Relaxed structures from a DFT study of an adlayer of CH3 on N/Ti-terminated TiN(100)

They can include metastable forms and reference structures, such as a clean host or a free molecule. Learned potentials proposed many of the starting structures, and made any amorphous part.

A slab (CH3N48Ti48), relaxed in rev-vdW-DF2 with the first 48 atoms held:
100
Lattice="10.7848 0 0 -4.148 9.9552 0 0 0 22.5" pbc="T T F"
N 0.01 0 6
Ti 2.084 0.415 6
N 4.158 0.83 6
Ti 6.232 1.244 6
N 8.306 1.659 6
Ti -0.405 2.074 6
N 1.669 2.489 6
Ti 3.743 2.904 6
N 5.817 3.318 6
Ti 7.891 3.733 6
N -0.82 4.148 6
Ti 1.254 4.563 6
N 3.328 4.978 6
Ti 5.402 5.392 6
N 7.476 5.807 6
Ti -1.234 6.222 6
N 0.84 6.637 6
Ti 2.914 7.052 6
N 4.988 7.466 6
Ti 7.062 7.881 6
N -1.649 8.296 6
Ti 0.425 8.711 6
N 2.499 9.126 6
Ti 4.573 9.54 6
Ti 0.01 0 8.115
N 2.084 0.415 8.115
Ti 4.158 0.83 8.115
N 6.232 1.244 8.115
Ti 8.306 1.659 8.115
N -0.405 2.074 8.115
Ti 1.669 2.489 8.115
N 3.743 2.904 8.115
Ti 5.817 3.318 8.115
N 7.891 3.733 8.115
Ti -0.82 4.148 8.115
N 1.254 4.563 8.115
Ti 3.328 4.978 8.115
N 5.402 5.392 8.115
Ti 7.476 5.807 8.115
N -1.234 6.222 8.115
Ti 0.84 6.637 8.115
N 2.914 7.052 8.115
Ti 4.988 7.466 8.115
N 7.062 7.881 8.115
Ti -1.649 8.296 8.115
N 0.425 8.711 8.115
Ti 2.499 9.126 8.115
N 4.573 9.54 8.115
N 0.01 0 10.249
Ti 2.047 0.402 10.224
N 4.152 0.828 10.245
Ti 6.241 1.251 10.221
N 8.309 1.657 10.245
Ti -0.403 2.036 10.224
N 1.669 2.489 10.246
Ti 3.749 2.909 10.224
N 5.818 3.318 10.241
Ti 7.888 3.722 10.221
N -0.819 4.142 10.245
Ti 1.257 4.57 10.224
N 3.328 4.978 10.244
Ti 5.4 5.385 10.224
N 7.476 5.813 10.245
Ti -1.231 6.233 10.221
N 0.838 6.638 10.241
Ti 2.908 7.047 10.223
N 4.988 7.467 10.247
Ti 7.059 7.92 10.225
N -1.652 8.298 10.245
Ti 0.416 8.704 10.221
N 2.504 9.127 10.245
Ti 4.609 9.553 10.225
Ti 4.163 0.832 12.231
Ti 8.309 1.657 12.242
Ti 1.667 2.487 12.239
Ti 5.819 3.317 12.238
Ti -0.82 4.154 12.231
Ti 3.328 4.978 12.239
Ti 7.476 5.802 12.231
Ti 0.838 6.638 12.238
Ti 4.989 7.47 12.24
Ti -1.651 8.297 12.241
Ti 2.493 9.124 12.231
N 2.096 0.419 12.365
N 6.232 1.242 12.384
N -0.406 2.086 12.365
N 3.743 2.902 12.386
N 7.893 3.734 12.384
N 1.253 4.562 12.386
N 5.404 5.393 12.386
N -1.237 6.221 12.384
N 2.914 7.053 12.386
N 7.061 7.869 12.365
N 0.425 8.713 12.384
N 4.562 9.536 12.365
Ti 0.014 -0.001 12.503
C -4.081 9.952 14.679
H 0.321 0.996 15.075
H -3.326 9.241 15.058
H 5.728 9.662 15.105

A slab (C3H9N48Ti48), relaxed in rev-vdW-DF2 with the first 48 atoms held:
108
Lattice="10.7848 0 0 -4.148 9.9552 0 0 0 22.5" pbc="T T F"
N 0.01 0 6
Ti 2.084 0.415 6
N 4.158 0.83 6
Ti 6.232 1.244 6
N 8.306 1.659 6
Ti -0.405 2.074 6
N 1.669 2.489 6
Ti 3.743 2.904 6
N 5.817 3.318 6
Ti 7.891 3.733 6
N -0.82 4.148 6
Ti 1.254 4.563 6
N 3.328 4.978 6
Ti 5.402 5.392 6
N 7.476 5.807 6
Ti -1.234 6.222 6
N 0.84 6.637 6
Ti 2.914 7.052 6
N 4.988 7.466 6
Ti 7.062 7.881 6
N -1.649 8.296 6
Ti 0.425 8.711 6
N 2.499 9.126 6
Ti 4.573 9.54 6
Ti 0.01 0 8.115
N 2.084 0.415 8.115
Ti 4.158 0.83 8.115
N 6.232 1.244 8.115
Ti 8.306 1.659 8.115
N -0.405 2.074 8.115
Ti 1.669 2.489 8.115
N 3.743 2.904 8.115
Ti 5.817 3.318 8.115
N 7.891 3.733 8.115
Ti -0.82 4.148 8.115
N 1.254 4.563 8.115
Ti 3.328 4.978 8.115
N 5.402 5.392 8.115
Ti 7.476 5.807 8.115
N -1.234 6.222 8.115
Ti 0.84 6.637 8.115
N 2.914 7.052 8.115
Ti 4.988 7.466 8.115
N 7.062 7.881 8.115
Ti -1.649 8.296 8.115
N 0.425 8.711 8.115
Ti 2.499 9.126 8.115
N 4.573 9.54 8.115
Ti 2.049 0.377 10.229
N 4.15 0.828 10.248
Ti 6.24 1.252 10.221
N 8.309 1.657 10.246
Ti -0.406 2.067 10.23
Ti 3.739 2.907 10.222
N 5.826 3.32 10.244
Ti 7.932 3.732 10.224
N -0.82 4.148 10.242
Ti 1.213 4.563 10.223
N 3.32 4.976 10.244
Ti 5.407 5.388 10.222
Ti -1.233 6.228 10.23
N 0.836 6.639 10.246
Ti 2.906 7.044 10.222
N 4.996 7.468 10.248
Ti 7.096 7.919 10.229
Ti 0.375 8.697 10.22
N 2.499 9.126 10.247
Ti 4.623 9.553 10.22
N 0.012 0.004 10.252
N 1.669 2.484 10.252
N 7.477 5.812 10.252
N -1.651 8.292 10.251
Ti 4.163 0.831 12.235
Ti 8.308 1.661 12.242
Ti 1.667 2.496 12.24
Ti 5.811 3.316 12.233
Ti 3.334 4.98 12.233
Ti 7.478 5.799 12.241
Ti 0.84 6.636 12.242
Ti 4.982 7.464 12.235
Ti 2.499 9.126 12.224
N -0.404 2.083 12.332
N -1.236 6.213 12.332
N 0.439 8.718 12.346
N 4.559 9.533 12.346
N 2.087 0.42 12.37
N 6.232 1.242 12.38
N 3.741 2.903 12.382
N 7.885 3.731 12.365
N 1.263 4.563 12.364
N 5.405 5.392 12.382
N 2.914 7.054 12.381
N 7.058 7.876 12.369
Ti -0.818 4.152 12.524
Ti -1.644 8.299 12.52
Ti -4.143 9.951 12.52
C 10.599 0.129 14.663
C -0.797 4.201 14.678
C -1.455 8.16 14.663
H 9.693 0.678 14.972
H -0.541 7.625 14.971
H 0.685 0.646 15.1
H -0.438 3.24 15.084
H -1.806 4.386 15.087
H -0.137 5 15.054
H -2.317 7.625 15.095
H 6.408 9.075 15.107
H -1.43 9.168 15.11

A slab (C3H9N48Ti48), relaxed in rev-vdW-DF2 with the first 48 atoms held:
108
Lattice="10.7848 0 0 -4.148 9.9552 0 0 0 22.5" pbc="T T F"
N 0.01 0 6
Ti 2.084 0.415 6
N 4.158 0.83 6
Ti 6.232 1.244 6
N 8.306 1.659 6
Ti -0.405 2.074 6
N 1.669 2.489 6
Ti 3.743 2.904 6
N 5.817 3.318 6
Ti 7.891 3.733 6
N -0.82 4.148 6
Ti 1.254 4.563 6
N 3.328 4.978 6
Ti 5.402 5.392 6
N 7.476 5.807 6
Ti -1.234 6.222 6
N 0.84 6.637 6
Ti 2.914 7.052 6
N 4.988 7.466 6
Ti 7.062 7.881 6
N -1.649 8.296 6
Ti 0.425 8.711 6
N 2.499 9.126 6
Ti 4.573 9.54 6
Ti 0.01 0 8.115
N 2.084 0.415 8.115
Ti 4.158 0.83 8.115
N 6.232 1.244 8.115
Ti 8.306 1.659 8.115
N -0.405 2.074 8.115
Ti 1.669 2.489 8.115
N 3.743 2.904 8.115
Ti 5.817 3.318 8.115
N 7.891 3.733 8.115
Ti -0.82 4.148 8.115
N 1.254 4.563 8.115
Ti 3.328 4.978 8.115
N 5.402 5.392 8.115
Ti 7.476 5.807 8.115
N -1.234 6.222 8.115
Ti 0.84 6.637 8.115
N 2.914 7.052 8.115
Ti 4.988 7.466 8.115
N 7.062 7.881 8.115
Ti -1.649 8.296 8.115
N 0.425 8.711 8.115
Ti 2.499 9.126 8.115
N 4.573 9.54 8.115
Ti 2.093 0.372 10.223
Ti 6.237 1.242 10.234
N 8.304 1.661 10.248
Ti -0.412 2.059 10.219
N 1.676 2.484 10.246
Ti 3.786 2.911 10.223
N 5.818 3.312 10.246
Ti 7.848 3.72 10.225
N -0.826 4.152 10.248
Ti 1.265 4.575 10.22
N 3.329 4.983 10.245
Ti 5.402 5.361 10.224
N 7.476 5.807 10.248
Ti -1.24 6.266 10.225
N 0.838 6.638 10.248
Ti 2.9 7.08 10.224
N 4.991 7.464 10.249
Ti 7.09 7.894 10.225
N -1.643 8.297 10.247
Ti 0.428 8.706 10.234
N 2.493 9.13 10.243
Ti 4.541 9.542 10.223
N -4.143 9.952 10.246
N 4.159 0.829 10.251
Ti 0.017 0.002 12.237
Ti 4.16 0.828 12.247
Ti 8.304 1.66 12.245
Ti 1.664 2.492 12.225
Ti -0.813 4.144 12.226
Ti 3.328 4.97 12.236
Ti 7.476 5.807 12.243
Ti 0.839 6.638 12.245
Ti 4.98 7.471 12.23
N 6.231 1.242 12.346
N 0.427 8.712 12.346
N 2.082 0.425 12.361
N -0.404 2.075 12.377
N 3.733 2.899 12.361
N 7.901 3.737 12.364
N 1.253 4.561 12.378
N 5.401 5.403 12.361
N -1.235 6.211 12.363
N 2.915 7.046 12.361
N 7.052 7.879 12.361
N 4.58 9.54 12.36
Ti 5.811 3.326 12.517
Ti -1.654 8.296 12.516
Ti 2.51 9.12 12.526
C 5.757 3.316 14.677
C -1.603 8.329 14.677
C 2.552 9.125 14.681
H 6.945 0.172 15.07
H 5.489 2.317 15.06
H 6.735 3.589 15.107
H 5.012 4.034 15.06
H -1.033 7.474 15.079
H -2.622 8.28 15.1
H 3.307 8.418 15.067
H 1.572 8.833 15.095
H -1.128 9.252 15.053

A slab (C3H9N48Ti48), relaxed in rev-vdW-DF2 with the first 48 atoms held:
108
Lattice="10.7848 0 0 -4.148 9.9552 0 0 0 22.5" pbc="T T F"
N 0.01 0 6
Ti 2.084 0.415 6
N 4.158 0.83 6
Ti 6.232 1.244 6
N 8.306 1.659 6
Ti -0.405 2.074 6
N 1.669 2.489 6
Ti 3.743 2.904 6
N 5.817 3.318 6
Ti 7.891 3.733 6
N -0.82 4.148 6
Ti 1.254 4.563 6
N 3.328 4.978 6
Ti 5.402 5.392 6
N 7.476 5.807 6
Ti -1.234 6.222 6
N 0.84 6.637 6
Ti 2.914 7.052 6
N 4.988 7.466 6
Ti 7.062 7.881 6
N -1.649 8.296 6
Ti 0.425 8.711 6
N 2.499 9.126 6
Ti 4.573 9.54 6
Ti 0.01 0 8.115
N 2.084 0.415 8.115
Ti 4.158 0.83 8.115
N 6.232 1.244 8.115
Ti 8.306 1.659 8.115
N -0.405 2.074 8.115
Ti 1.669 2.489 8.115
N 3.743 2.904 8.115
Ti 5.817 3.318 8.115
N 7.891 3.733 8.115
Ti -0.82 4.148 8.115
N 1.254 4.563 8.115
Ti 3.328 4.978 8.115
N 5.402 5.392 8.115
Ti 7.476 5.807 8.115
N -1.234 6.222 8.115
Ti 0.84 6.637 8.115
N 2.914 7.052 8.115
Ti 4.988 7.466 8.115
N 7.062 7.881 8.115
Ti -1.649 8.296 8.115
N 0.425 8.711 8.115
Ti 2.499 9.126 8.115
N 4.573 9.54 8.115
N 0.008 0.001 10.248
Ti 2.077 0.4 10.219
N 4.165 0.825 10.246
Ti 6.274 1.252 10.223
N 8.307 1.652 10.247
Ti -0.448 2.061 10.225
N 1.663 2.493 10.248
Ti 3.754 2.916 10.219
N 5.818 3.324 10.245
Ti 7.891 3.702 10.225
N -0.82 4.148 10.248
Ti 1.25 4.607 10.225
N 3.326 4.979 10.248
Ti 5.388 5.421 10.223
N 7.48 5.805 10.249
Ti -1.206 6.235 10.225
N 0.846 6.638 10.247
Ti 2.917 7.047 10.234
N 4.982 7.47 10.243
Ti 7.03 7.883 10.223
N -1.654 8.293 10.245
Ti 0.434 8.669 10.223
Ti 4.578 9.539 10.234
N 2.5 9.125 10.251
Ti 0.007 0.001 12.245
Ti 4.153 0.833 12.225
Ti 1.676 2.485 12.226
Ti 5.817 3.312 12.236
Ti -0.819 4.148 12.243
Ti 3.327 4.98 12.245
Ti 7.47 5.812 12.23
Ti -1.643 8.299 12.236
Ti 2.502 9.124 12.247
N 2.916 7.053 12.347
N 4.573 9.538 12.347
N 2.085 0.416 12.378
N 6.222 1.241 12.361
N -0.395 2.078 12.364
N 3.742 2.902 12.378
N 7.89 3.743 12.36
N 1.254 4.552 12.364
N 5.405 5.386 12.36
N -1.244 6.219 12.36
N 7.068 7.882 12.36
N 0.424 8.722 12.361
Ti 8.301 1.665 12.516
Ti 0.831 6.639 12.516
Ti 4.998 7.459 12.526
C 8.254 1.632 14.677
C 0.836 6.696 14.677
C 5.034 7.432 14.681
H 7.812 0.693 15.051
H 9.267 1.718 15.105
H 7.652 2.468 15.074
H 1.101 5.715 15.107
H 5.906 6.872 15.059
H -0.157 6.975 15.069
H 4.125 6.955 15.085
H 1.566 7.433 15.053
H 5.086 8.455 15.088

A slab (C3H9N48Ti48), relaxed in rev-vdW-DF2 with the first 48 atoms held:
108
Lattice="10.7848 0 0 -4.148 9.9552 0 0 0 22.5" pbc="T T F"
N 0.01 0 6
Ti 2.084 0.415 6
N 4.158 0.83 6
Ti 6.232 1.244 6
N 8.306 1.659 6
Ti -0.405 2.074 6
N 1.669 2.489 6
Ti 3.743 2.904 6
N 5.817 3.318 6
Ti 7.891 3.733 6
N -0.82 4.148 6
Ti 1.254 4.563 6
N 3.328 4.978 6
Ti 5.402 5.392 6
N 7.476 5.807 6
Ti -1.234 6.222 6
N 0.84 6.637 6
Ti 2.914 7.052 6
N 4.988 7.466 6
Ti 7.062 7.881 6
N -1.649 8.296 6
Ti 0.425 8.711 6
N 2.499 9.126 6
Ti 4.573 9.54 6
Ti 0.01 0 8.115
N 2.084 0.415 8.115
Ti 4.158 0.83 8.115
N 6.232 1.244 8.115
Ti 8.306 1.659 8.115
N -0.405 2.074 8.115
Ti 1.669 2.489 8.115
N 3.743 2.904 8.115
Ti 5.817 3.318 8.115
N 7.891 3.733 8.115
Ti -0.82 4.148 8.115
N 1.254 4.563 8.115
Ti 3.328 4.978 8.115
N 5.402 5.392 8.115
Ti 7.476 5.807 8.115
N -1.234 6.222 8.115
Ti 0.84 6.637 8.115
N 2.914 7.052 8.115
Ti 4.988 7.466 8.115
N 7.062 7.881 8.115
Ti -1.649 8.296 8.115
N 0.425 8.711 8.115
Ti 2.499 9.126 8.115
N 4.573 9.54 8.115
Ti 2.093 0.372 10.224
Ti 6.238 1.242 10.234
N 8.304 1.661 10.248
Ti -0.412 2.059 10.219
N 1.677 2.483 10.246
Ti 3.786 2.911 10.223
N 5.818 3.312 10.246
Ti 7.848 3.72 10.225
N -0.826 4.152 10.248
Ti 1.265 4.575 10.219
N 3.329 4.983 10.245
Ti 5.402 5.361 10.224
N 7.476 5.807 10.248
Ti -1.24 6.266 10.224
N 0.838 6.638 10.248
Ti 2.9 7.08 10.224
N 4.991 7.464 10.249
Ti 7.09 7.894 10.225
N -1.643 8.297 10.247
Ti 0.429 8.706 10.234
N 2.493 9.13 10.243
Ti 4.541 9.542 10.223
N -4.143 9.952 10.246
N 4.159 0.829 10.252
Ti 0.018 0.001 12.237
Ti 4.159 0.828 12.247
Ti 8.304 1.661 12.245
Ti 1.664 2.492 12.225
Ti -0.813 4.144 12.226
Ti 3.328 4.97 12.236
Ti 7.476 5.807 12.242
Ti 0.84 6.638 12.245
Ti 4.979 7.471 12.23
N 6.231 1.243 12.345
N 0.427 8.712 12.346
N 2.083 0.424 12.362
N -0.404 2.075 12.378
N 3.733 2.899 12.362
N 7.901 3.736 12.363
N 1.254 4.561 12.378
N 5.401 5.403 12.361
N -1.234 6.21 12.363
N 2.916 7.046 12.362
N 7.052 7.88 12.36
N 4.58 9.539 12.36
Ti 5.813 3.328 12.517
Ti -1.653 8.291 12.516
Ti 2.508 9.124 12.526
C 5.778 3.357 14.677
C -1.603 8.254 14.677
C 2.524 9.177 14.681
H -0.71 7.72 15.044
H 7.237 0.093 15.055
H 5.786 2.332 15.083
H 4.873 3.863 15.055
H 6.654 3.889 15.087
H -2.492 7.747 15.089
H 2.99 8.269 15.1
H 1.499 9.245 15.082
H -1.575 9.275 15.097

A slab (C6H18N48Ti48), relaxed in rev-vdW-DF2 with the first 48 atoms held:
120
Lattice="10.7848 0 0 -4.148 9.9552 0 0 0 22.5" pbc="T T F"
N 0.01 0 6
Ti 2.084 0.415 6
N 4.158 0.83 6
Ti 6.232 1.244 6
N 8.306 1.659 6
Ti -0.405 2.074 6
N 1.669 2.489 6
Ti 3.743 2.904 6
N 5.817 3.318 6
Ti 7.891 3.733 6
N -0.82 4.148 6
Ti 1.254 4.563 6
N 3.328 4.978 6
Ti 5.402 5.392 6
N 7.476 5.807 6
Ti -1.234 6.222 6
N 0.84 6.637 6
Ti 2.914 7.052 6
N 4.988 7.466 6
Ti 7.062 7.881 6
N -1.649 8.296 6
Ti 0.425 8.711 6
N 2.499 9.126 6
Ti 4.573 9.54 6
Ti 0.01 0 8.115
N 2.084 0.415 8.115
Ti 4.158 0.83 8.115
N 6.232 1.244 8.115
Ti 8.306 1.659 8.115
N -0.405 2.074 8.115
Ti 1.669 2.489 8.115
N 3.743 2.904 8.115
Ti 5.817 3.318 8.115
N 7.891 3.733 8.115
Ti -0.82 4.148 8.115
N 1.254 4.563 8.115
Ti 3.328 4.978 8.115
N 5.402 5.392 8.115
Ti 7.476 5.807 8.115
N -1.234 6.222 8.115
Ti 0.84 6.637 8.115
N 2.914 7.052 8.115
Ti 4.988 7.466 8.115
N 7.062 7.881 8.115
Ti -1.649 8.296 8.115
N 0.425 8.711 8.115
Ti 2.499 9.126 8.115
N 4.573 9.54 8.115
Ti 2.092 0.421 10.225
N 4.158 0.83 10.25
Ti 6.224 1.238 10.224
Ti -0.376 2.118 10.223
N 1.676 2.485 10.248
Ti 3.74 2.895 10.225
N 5.817 3.318 10.231
Ti 7.894 3.743 10.224
N -0.826 4.152 10.248
Ti 1.226 4.52 10.223
Ti 5.409 5.399 10.225
N 7.476 5.807 10.249
Ti -1.241 6.216 10.225
Ti 2.942 7.095 10.223
N 4.994 7.462 10.248
Ti 7.059 7.872 10.224
N -1.649 8.296 10.231
Ti 0.428 8.72 10.225
N 2.492 9.13 10.248
Ti 4.544 9.497 10.223
N 0.003 0.005 10.255
N 8.313 1.655 10.255
N 3.321 4.982 10.257
N 0.846 6.632 10.256
Ti 4.157 0.829 12.244
Ti 8.299 1.664 12.232
Ti 3.337 4.973 12.234
Ti 7.476 5.806 12.243
Ti 0.832 6.642 12.234
Ti -4.131 9.951 12.232
N 2.083 0.404 12.328
N 6.233 1.255 12.327
N 3.753 2.91 12.33
N 7.882 3.729 12.328
N 5.4 5.382 12.331
N -1.232 6.233 12.331
N 7.07 7.887 12.329
N 0.415 8.705 12.33
N -0.408 2.07 12.363
N 1.257 4.567 12.365
N 2.911 7.048 12.365
N 4.575 9.545 12.362
Ti 1.669 2.489 12.527
Ti 5.82 3.315 12.54
Ti -0.82 4.148 12.528
Ti 4.988 7.467 12.527
Ti -1.653 8.295 12.54
Ti 2.499 9.126 12.527
C 1.863 2.352 14.656
C 5.87 3.279 14.671
C -1.026 4.267 14.656
C 5.189 7.347 14.656
C -1.703 8.291 14.672
C 2.306 9.269 14.656
H 2.708 1.715 14.965
H 6.743 2.716 15.042
H -1.919 4.835 14.965
H 6.084 6.783 14.966
H 1.441 9.88 14.964
H 0.944 1.93 15.097
H 4.962 2.802 15.077
H -1.103 3.256 15.09
H 2.013 3.354 15.093
H 5.925 4.302 15.08
H -0.141 4.755 15.1
H 4.306 6.856 15.098
H -2.065 7.325 15.06
H 2.193 8.265 15.099
H 5.263 8.358 15.091
H -0.695 8.465 15.085
H -2.368 9.083 15.056
H 3.211 9.726 15.091

A slab (C6H18N48Ti48), relaxed in rev-vdW-DF2 with the first 48 atoms held:
120
Lattice="10.7848 0 0 -4.148 9.9552 0 0 0 22.5" pbc="T T F"
N 0.01 0 6
Ti 2.084 0.415 6
N 4.158 0.83 6
Ti 6.232 1.244 6
N 8.306 1.659 6
Ti -0.405 2.074 6
N 1.669 2.489 6
Ti 3.743 2.904 6
N 5.817 3.318 6
Ti 7.891 3.733 6
N -0.82 4.148 6
Ti 1.254 4.563 6
N 3.328 4.978 6
Ti 5.402 5.392 6
N 7.476 5.807 6
Ti -1.234 6.222 6
N 0.84 6.637 6
Ti 2.914 7.052 6
N 4.988 7.466 6
Ti 7.062 7.881 6
N -1.649 8.296 6
Ti 0.425 8.711 6
N 2.499 9.126 6
Ti 4.573 9.54 6
Ti 0.01 0 8.115
N 2.084 0.415 8.115
Ti 4.158 0.83 8.115
N 6.232 1.244 8.115
Ti 8.306 1.659 8.115
N -0.405 2.074 8.115
Ti 1.669 2.489 8.115
N 3.743 2.904 8.115
Ti 5.817 3.318 8.115
N 7.891 3.733 8.115
Ti -0.82 4.148 8.115
N 1.254 4.563 8.115
Ti 3.328 4.978 8.115
N 5.402 5.392 8.115
Ti 7.476 5.807 8.115
N -1.234 6.222 8.115
Ti 0.84 6.637 8.115
N 2.914 7.052 8.115
Ti 4.988 7.466 8.115
N 7.062 7.881 8.115
Ti -1.649 8.296 8.115
N 0.425 8.711 8.115
Ti 2.499 9.126 8.115
N 4.573 9.54 8.115
N 0.014 0.006 10.244
Ti 2.084 0.415 10.221
N 4.154 0.824 10.243
Ti 6.192 1.272 10.223
Ti -0.404 2.074 10.221
Ti 3.784 2.877 10.223
N 5.822 3.324 10.244
Ti 7.891 3.733 10.221
N -0.823 4.142 10.243
Ti 1.214 4.59 10.223
Ti 5.403 5.393 10.221
Ti -1.194 6.195 10.223
N 0.844 6.643 10.244
Ti 2.914 7.052 10.221
N 4.984 7.461 10.243
Ti 7.021 7.908 10.223
Ti 0.425 8.711 10.221
Ti 4.614 9.514 10.223
N 8.3 1.651 10.257
N 1.675 2.498 10.257
N 3.323 4.969 10.257
N 7.483 5.816 10.257
N -1.655 8.288 10.257
N 2.505 9.134 10.257
Ti 8.311 1.667 12.236
Ti 1.664 2.481 12.236
Ti 3.334 4.986 12.236
Ti 7.472 5.799 12.236
Ti -1.644 8.305 12.236
Ti 2.494 9.118 12.236
N 2.085 0.415 12.318
N -0.404 2.074 12.318
N 7.892 3.733 12.318
N 5.403 5.393 12.319
N 2.914 7.052 12.318
N 0.425 8.711 12.319
N 6.237 1.242 12.363
N 3.739 2.907 12.363
N 1.259 4.56 12.363
N -1.238 6.225 12.363
N 7.067 7.879 12.363
N 4.569 9.544 12.363
Ti 0.011 0.002 12.527
Ti 4.158 0.828 12.527
Ti 5.819 3.32 12.527
Ti -0.82 4.147 12.527
Ti 0.841 6.639 12.528
Ti 4.987 7.465 12.527
C 0.14 0.194 14.654
C 4.03 0.635 14.654
C 5.945 3.514 14.654
C -0.948 3.956 14.654
C 0.97 6.833 14.654
C 4.857 7.274 14.654
H 0.716 1.081 14.965
H 9.242 3.082 14.966
H 6.554 4.378 14.965
H 4.283 6.386 14.965
H 1.563 7.708 14.964
H -0.726 9.724 14.965
H 9.916 0.273 15.092
H 5.036 0.517 15.09
H 3.579 1.541 15.094
H 6.394 2.607 15.094
H 4.939 3.634 15.088
H 0.06 3.853 15.09
H -1.412 4.856 15.091
H 1.435 5.934 15.093
H -0.038 6.934 15.091
H 5.866 7.197 15.094
H 4.369 8.163 15.09
H -3.522 9.26 15.09

A slab (C6H18N48Ti48), relaxed in rev-vdW-DF2 with the first 48 atoms held:
120
Lattice="10.7848 0 0 -4.148 9.9552 0 0 0 22.5" pbc="T T F"
N 0.01 0 6
Ti 2.084 0.415 6
N 4.158 0.83 6
Ti 6.232 1.244 6
N 8.306 1.659 6
Ti -0.405 2.074 6
N 1.669 2.489 6
Ti 3.743 2.904 6
N 5.817 3.318 6
Ti 7.891 3.733 6
N -0.82 4.148 6
Ti 1.254 4.563 6
N 3.328 4.978 6
Ti 5.402 5.392 6
N 7.476 5.807 6
Ti -1.234 6.222 6
N 0.84 6.637 6
Ti 2.914 7.052 6
N 4.988 7.466 6
Ti 7.062 7.881 6
N -1.649 8.296 6
Ti 0.425 8.711 6
N 2.499 9.126 6
Ti 4.573 9.54 6
Ti 0.01 0 8.115
N 2.084 0.415 8.115
Ti 4.158 0.83 8.115
N 6.232 1.244 8.115
Ti 8.306 1.659 8.115
N -0.405 2.074 8.115
Ti 1.669 2.489 8.115
N 3.743 2.904 8.115
Ti 5.817 3.318 8.115
N 7.891 3.733 8.115
Ti -0.82 4.148 8.115
N 1.254 4.563 8.115
Ti 3.328 4.978 8.115
N 5.402 5.392 8.115
Ti 7.476 5.807 8.115
N -1.234 6.222 8.115
Ti 0.84 6.637 8.115
N 2.914 7.052 8.115
Ti 4.988 7.466 8.115
N 7.062 7.881 8.115
Ti -1.649 8.296 8.115
N 0.425 8.711 8.115
Ti 2.499 9.126 8.115
N 4.573 9.54 8.115
Ti 2.069 0.454 10.218
Ti 6.262 1.288 10.222
N 8.309 1.663 10.245
Ti -0.416 2.08 10.223
N 1.666 2.494 10.235
Ti 3.746 2.912 10.224
Ti 7.859 3.735 10.234
Ti 1.254 4.563 10.225
Ti 5.435 5.39 10.234
Ti -1.237 6.214 10.224
N 0.843 6.631 10.235
Ti 2.925 7.046 10.223
N 4.985 7.463 10.245
Ti 7.031 7.838 10.222
Ti 0.44 8.671 10.218
N 2.499 9.132 10.25
Ti 4.573 9.54 10.225
N -4.138 9.949 10.25
N 4.164 0.825 10.252
N 5.81 3.322 10.255
N -0.827 4.147 10.256
N 3.336 4.979 10.256
N 7.483 5.803 10.255
N -1.655 8.3 10.252
Ti 0.01 0.004 12.235
Ti 4.147 0.833 12.23
Ti -0.809 4.152 12.242
Ti 3.318 4.974 12.242
Ti -1.638 8.292 12.23
Ti 2.499 9.121 12.235
N -0.401 2.078 12.325
N 3.725 2.899 12.318
N 1.254 4.563 12.343
N -1.216 6.226 12.318
N 2.91 7.048 12.326
N 4.573 9.54 12.312
N 2.086 0.408 12.358
N 6.234 1.236 12.356
N 7.889 3.725 12.363
N 5.405 5.401 12.363
N 7.06 7.89 12.356
N 0.423 8.717 12.358
Ti 8.31 1.655 12.533
Ti 1.665 2.482 12.533
Ti 5.813 3.308 12.53
Ti 7.48 5.817 12.53
Ti 0.844 6.644 12.533
Ti 4.984 7.471 12.533
C 5.517 3.236 14.65
C 7.776 5.889 14.65
C 8.524 1.515 14.655
C 1.583 2.497 14.67
C 0.926 6.632 14.67
C 4.771 7.611 14.655
H 9.37 0.878 14.959
H 5.113 2.264 14.979
H 0.839 3.225 15.035
H 4.82 4.022 14.989
H 8.476 5.106 14.989
H 1.648 5.883 15.037
H -2.607 6.863 14.979
H 3.927 8.251 14.96
H 7.606 1.105 15.109
H 1.308 1.507 15.071
H 8.689 2.521 15.078
H 2.564 2.774 15.092
H -0.062 6.385 15.093
H 4.603 6.605 15.078
H 1.232 7.614 15.068
H 5.69 8.019 15.109
H 6.482 3.393 15.156
H 6.812 5.73 15.155
